Relaxed structures: I41/amd Sn(110) on I-42d SiO2(100)

8 cells of Sn(110) on 3 of SiO2(100), with [1-11] along [011]; the film is strained by +3.4% and −1.7% in the plane and −0.3% along its normal. The learned potential PET-MAD placed the film on the substrate, for up to three pairs of terminations. DFT then relaxed up to 6 Å on each side of the interface, with the rest of the substrate held and the rest of the film rigid, and the same atoms of each slab alone.

The interface (O96Si48Sn48), relaxed in r2SCAN+rVV10:
192
Lattice="4.8856 7.2981 0 -9.7713 7.2981 0 0 0 44.8" pbc="T T F"
O -0.798 0.757 6.843
O -5.683 8.055 6.843
O -0.798 8.055 6.843
O 1.068 2.741 7.518
O -3.818 10.039 7.518
O 1.068 10.039 7.518
Si -0.168 1.635 7.902
Si -5.054 8.933 7.902
Si -0.168 8.933 7.902
Si -2.716 3.279 8.481
Si 2.17 3.279 8.481
Si -2.716 10.577 8.481
O -1.26 2.753 8.631
O -6.145 10.051 8.631
O -1.26 10.051 8.631
O 0.542 1.015 9.279
O -3.023 4.591 9.301
O 1.863 4.591 9.301
O -4.343 8.313 9.279
O 0.542 8.313 9.279
O -3.023 11.889 9.301
O -6.028 6.358 9.958
O -1.142 6.358 9.958
O 3.744 6.358 9.958
Si -7.282 5.525 10.511
Si -2.396 5.525 10.511
Si 2.49 5.525 10.511
Si -9.73 7.345 10.466
Si -4.845 7.345 10.466
Si 0.041 7.345 10.466
O -8.48 6.47 11.001
O -3.594 6.47 11.001
O 1.292 6.47 11.001
O -0.528 0.913 11.706
O -1.917 4.554 11.699
O 2.968 4.554 11.699
O -5.414 8.211 11.706
O -0.528 8.211 11.706
O -1.917 11.852 11.699
O -3.664 2.737 12.405
O 1.221 2.737 12.405
O -3.664 10.035 12.405
Si 0 1.825 12.932
Si -2.443 3.649 12.932
Si 2.443 3.649 12.932
Si -4.886 9.123 12.932
Si 0 9.123 12.932
Si -2.443 10.947 12.932
O -1.221 2.737 13.459
O -6.107 10.035 13.459
O -1.221 10.035 13.459
O 0.527 0.912 14.153
O -2.97 4.561 14.153
O 1.916 4.561 14.153
O -4.358 8.21 14.153
O 0.527 8.21 14.153
O -2.97 11.859 14.153
O -6.107 6.386 14.848
O -1.221 6.386 14.848
O 3.664 6.386 14.848
Si 0 0 15.375
Si -7.328 5.474 15.375
Si -2.443 5.474 15.375
Si 2.443 5.474 15.375
Si -4.886 7.298 15.375
Si 0 7.298 15.375
O -8.55 6.386 15.902
O -3.664 6.386 15.902
O 1.221 6.386 15.902
O -0.527 0.912 16.596
O -1.916 4.561 16.596
O 2.97 4.561 16.596
O -5.413 8.21 16.596
O -0.527 8.21 16.596
O -1.916 11.859 16.596
O -3.664 2.737 17.291
O 1.221 2.737 17.291
O -3.664 10.035 17.291
Si 0 1.825 17.818
Si -2.443 3.649 17.818
Si 2.443 3.649 17.818
Si -4.886 9.123 17.818
Si 0 9.123 17.818
Si -2.443 10.947 17.818
O -1.221 2.737 18.345
O -6.107 10.035 18.345
O -1.221 10.035 18.345
O 0.527 0.912 19.039
O -2.97 4.561 19.039
O 1.916 4.561 19.039
O -4.358 8.21 19.039
O 0.527 8.21 19.039
O -2.97 11.859 19.039
O -6.107 6.386 19.733
O -1.221 6.386 19.733
O 3.664 6.386 19.733
Si 0 0 20.261
Si -7.328 5.474 20.261
Si -2.443 5.474 20.261
Si 2.443 5.474 20.261
Si -4.886 7.298 20.261
Si 0 7.298 20.261
O -8.549 6.386 20.79
O -3.662 6.384 20.785
O 1.223 6.386 20.789
O -0.518 0.912 21.488
O -1.929 4.535 21.468
O 2.988 4.574 21.482
O -5.388 8.171 21.524
O -0.542 8.171 21.508
O -1.91 11.841 21.461
O 1.149 2.839 22.131
O 1.169 10.012 22.159
O -3.722 10.072 22.179
Si -0.017 1.871 22.683
Si -2.491 3.625 22.672
Si 2.418 3.667 22.685
Si -4.912 9.132 22.73
Si -0.05 9.115 22.721
Si -2.478 10.965 22.69
O -1.281 2.714 23.225
O -6.183 9.995 23.21
O -1.283 10.021 23.226
O 0.585 1.037 23.929
O -3.031 4.544 23.882
O 1.952 4.571 23.938
O -2.983 11.923 23.879
O -4.374 8.341 24.037
O 0.466 8.267 24.001
O -1.098 6.227 24.533
O -6.025 6.395 24.546
O 3.77 6.421 24.496
Si 0.05 0.085 25.129
Si -2.392 5.406 25.086
Si -7.253 5.484 25.111
Si 2.582 5.493 25.105
Si 0.012 7.243 25.178
Si -4.846 7.304 25.199
O -3.538 6.432 25.6
O 1.359 6.436 25.624
O -8.458 6.476 25.607
O -1.946 4.452 26.316
O -6.619 11.907 26.342
O -1.859 11.868 26.311
Sn -1.046 1.114 27.273
Sn -3.337 2.966 27.358
Sn 1.853 3.035 27.449
Sn -1.056 8.127 27.414
Sn -2.961 10.468 27.358
Sn -5.666 8.146 27.572
Sn -0.464 5.117 27.852
Sn -5.295 12.784 27.955
Sn -7.487 6.617 29.284
Sn -3.391 7.151 29.331
Sn 0.26 1.422 29.842
Sn 2.2 5.456 29.758
Sn -2.353 4.31 29.883
Sn 0.556 8.021 29.881
Sn -5.602 10.108 29.865
Sn -1.656 11.123 29.923
Sn -2.129 8.648 31.599
Sn 1.525 3.333 31.729
Sn -4.676 5.294 31.696
Sn -0.414 5.858 31.736
Sn 4.009 6.825 31.731
Sn -2.65 2.153 31.807
Sn -6.387 7.86 31.756
Sn -3.957 11.661 31.79
Sn -0.656 2.961 33.831
Sn -2.488 5.698 33.831
Sn 1.787 6.61 33.831
Sn -8.595 7.523 33.831
Sn -4.32 8.435 33.831
Sn -0.045 9.347 33.831
Sn -6.152 11.172 33.831
Sn -1.877 12.084 33.831
Sn -3.701 3.868 35.934
Sn 0.574 4.78 35.934
Sn -5.533 6.605 35.934
Sn -1.258 7.517 35.934
Sn 3.017 8.429 35.934
Sn -7.365 9.341 35.934
Sn -3.09 10.254 35.934
Sn -4.923 12.99 35.934
Sn 0.264 1.597 37.939
Sn -1.569 4.334 37.939
Sn 2.706 5.246 37.939
Sn -7.676 6.159 37.939
Sn -3.401 7.071 37.939
Sn 0.874 7.983 37.939
Sn -5.233 9.808 37.939
Sn -0.958 10.72 37.939

The strained slab of I41/amd Sn(110) alone (Sn48), relaxed in r2SCAN+rVV10:
48
Lattice="4.8856 7.2981 0 -9.7713 7.2981 0 0 0 24" pbc="T T F"
Sn -1.932 2.144 6.876
Sn -3.763 4.88 6.874
Sn 0.51 5.794 6.876
Sn -5.597 7.618 6.876
Sn -1.322 8.527 6.874
Sn -7.427 10.353 6.873
Sn -3.155 11.267 6.877
Sn -4.985 14.002 6.877
Sn 0.444 1.82 8.77
Sn -1.39 4.557 8.772
Sn 2.884 5.467 8.77
Sn -7.497 6.381 8.772
Sn -3.222 7.292 8.771
Sn 1.052 8.206 8.771
Sn -5.056 10.03 8.772
Sn -0.779 10.941 8.769
Sn -2.976 3.155 10.942
Sn 1.298 4.066 10.941
Sn -4.809 5.89 10.941
Sn -0.534 6.804 10.942
Sn 3.741 7.716 10.939
Sn -6.643 8.628 10.941
Sn -2.366 9.54 10.94
Sn -4.199 12.277 10.94
Sn -0.699 3.079 12.991
Sn -2.532 5.816 12.991
Sn 1.743 6.728 12.991
Sn -8.639 7.64 12.991
Sn -4.364 8.553 12.991
Sn -0.089 9.465 12.991
Sn -6.196 11.289 12.991
Sn -1.921 12.202 12.991
Sn -3.745 3.986 15.095
Sn 0.53 4.898 15.095
Sn -5.577 6.722 15.095
Sn -1.302 7.635 15.095
Sn 2.973 8.547 15.095
Sn -7.409 9.459 15.095
Sn -3.134 10.371 15.095
Sn -4.966 13.108 15.095
Sn 0.22 1.715 17.099
Sn -1.612 4.452 17.099
Sn 2.663 5.364 17.099
Sn -7.719 6.276 17.099
Sn -3.444 7.189 17.099
Sn 0.831 8.101 17.099
Sn -5.276 9.925 17.099
Sn -1.001 10.838 17.099
